Relaxed surfaces of MgGa5O8 (F-43m)

Miller indices refer to the conventional cell with roughly a = 8.4 Å. A slab's termination, or an adsorbate's site, needn't be the most stable one. Unless it was free, the lattice is the bulk crystal's, which may come from another functional.

A (100) slab (30 Ga, 6 Mg and 48 O atoms), relaxed in r2SCAN with the first 30 atoms held:
84
Lattice="8.4159 0 0 0 8.4159 0 0 0 26.9439" pbc="T T F"
Ga 2.104 2.104 11.368
Ga 6.312 6.312 11.368
O 5.359 1.151 12.321
O 7.265 3.057 12.321
O 1.151 5.359 12.321
O 3.057 7.265 12.321
Ga 7.351 1.065 12.407
Ga 5.273 3.143 12.407
Ga 3.143 5.273 12.407
Ga 1.065 7.351 12.407
O 0.96 0.96 12.512
O 3.248 3.248 12.512
O 5.168 5.168 12.512
O 7.456 7.456 12.512
Mg 4.208 0 13.472
Mg 0 4.208 13.472
O 7.456 0.96 14.432
O 5.168 3.248 14.432
O 3.248 5.168 14.432
O 0.96 7.456 14.432
Ga 1.065 1.065 14.537
Ga 3.143 3.143 14.537
Ga 5.273 5.273 14.537
Ga 7.351 7.351 14.537
O 3.057 1.151 14.623
O 1.151 3.057 14.623
O 7.265 5.359 14.623
O 5.359 7.265 14.623
Ga 6.312 2.104 15.576
Ga 2.104 6.312 15.576
Ga 6.312 2.104 7.033
O 1.189 1.223 8.219
O 3.019 2.985 8.219
O 5.431 5.397 8.219
O 7.192 7.227 8.219
O 5.191 0.983 8.4
Ga 3.092 1.099 8.382
Ga 1.116 3.109 8.382
O 7.433 3.225 8.4
O 0.818 5.026 8.414
Ga 7.317 5.324 8.383
Ga 5.307 7.3 8.383
O 3.39 7.598 8.414
Mg 4.192 4.224 9.15
Mg 0.016 8.4 9.15
Ga 5.299 1.091 10.334
Ga 7.325 3.116 10.334
Ga 1.083 5.291 10.306
Ga 3.125 7.333 10.306
O 3.243 0.987 10.393
O 7.287 1.129 10.441
O 5.337 3.079 10.441
O 0.965 3.221 10.393
O 7.429 5.173 10.394
O 3.067 5.349 10.423
O 1.141 7.275 10.423
O 5.195 7.45 10.394
O 1.141 1.141 16.521
O 3.067 3.067 16.521
O 5.337 5.337 16.503
O 7.287 7.287 16.503
O 5.195 0.965 16.55
Ga 3.125 1.083 16.638
Ga 1.083 3.125 16.638
O 7.429 3.242 16.55
O 0.965 5.195 16.551
Ga 7.325 5.299 16.61
Ga 5.299 7.324 16.61
O 3.243 7.429 16.551
Mg 0.016 0.016 17.794
Mg 4.192 4.192 17.794
O 3.39 0.818 18.529
O 0.818 3.39 18.529
O 7.433 5.191 18.544
O 5.191 7.433 18.544
Ga 5.307 1.116 18.561
Ga 7.317 3.092 18.561
Ga 1.116 5.307 18.561
Ga 3.092 7.317 18.561
O 7.192 1.189 18.725
O 5.431 3.019 18.725
O 3.019 5.431 18.725
O 1.189 7.193 18.725
Ga 6.312 6.312 19.91

A (100) slab (15 Ga, 3 Mg and 24 O atoms), relaxed in r2SCAN with the first 14 atoms held:
42
Lattice="5.9509 0 0 0 5.9509 0 0 0 25.9908" pbc="T T F"
Ga 0 2.975 11.368
O 2.975 1.348 12.321
O 2.975 4.603 12.321
Ga 1.506 0 12.407
Ga 4.445 0 12.407
O 0 1.357 12.512
O 0 4.594 12.512
Mg 2.975 2.975 13.472
O 1.357 0 14.432
O 4.594 0 14.432
Ga 0 1.506 14.537
Ga 0 4.445 14.537
O 1.348 2.975 14.623
O 4.603 2.975 14.623
Ga 2.975 0 6.967
O 0 1.688 8.187
O 0 4.263 8.187
O 2.975 1.673 8.358
Ga 1.398 2.975 8.351
Ga 4.553 2.975 8.351
O 2.975 4.278 8.358
Mg 0 0 9.184
Ga 2.975 1.447 10.332
O 1.607 2.975 10.347
O 4.344 2.975 10.347
Ga 2.975 4.504 10.332
O 1.614 0 10.419
O 4.337 0 10.419
Ga 2.975 0 15.529
O 0 1.593 16.476
O 2.975 1.582 16.459
O 0 4.358 16.476
O 2.975 4.369 16.459
Ga 1.431 2.975 16.629
Ga 4.52 2.975 16.629
Mg 0 0 17.827
Ga 2.975 1.431 18.522
O 1.73 2.975 18.471
O 4.221 2.975 18.471
Ga 2.975 4.52 18.522
O 1.725 0 18.668
O 4.226 0 18.668

A (111) slab (15 Ga, 3 Mg and 24 O atoms), relaxed in r2SCAN with the first 16 atoms held:
42
Lattice="5.9509 0 0 -2.9755 5.1537 0 0 0 28.2674" pbc="T T F"
Ga 0 0 11.39
Ga 2.975 1.718 12.019
Mg 0 3.436 12.604
O 2.975 0.162 13.269
O 1.628 2.496 13.269
O 4.323 2.496 13.269
O 0 0 13.372
Ga 1.506 0.869 14.419
Ga 4.445 0.869 14.419
Ga 2.975 3.415 14.419
O 2.975 1.718 15.47
O 0 1.567 15.588
O -1.618 4.37 15.588
O 1.618 4.37 15.588
Ga 0 3.436 16.248
Ga 0 0 16.878
Ga 0 3.436 6.96
Mg 0 0 8.008
O 0 1.862 8.438
O -1.363 4.223 8.438
O 1.363 4.223 8.438
O 2.975 1.718 8.705
Ga -1.473 2.585 9.527
Ga 1.473 2.585 9.527
Ga 0 5.136 9.527
O 0 3.436 10.606
O 1.57 0.907 10.806
O 4.381 0.907 10.806
O 2.975 3.34 10.806
Mg 2.975 1.718 17.437
O 1.354 0.782 18.021
O 4.597 0.782 18.021
O 2.975 3.59 18.021
O 0 3.436 18.118
Ga 0 1.683 19.295
Ga -1.518 4.312 19.295
Ga 1.518 4.312 19.295
O 0 0 20.2
O -1.441 2.604 20.227
O 1.441 2.604 20.227
O 0 5.099 20.227
Ga 2.975 1.718 20.488
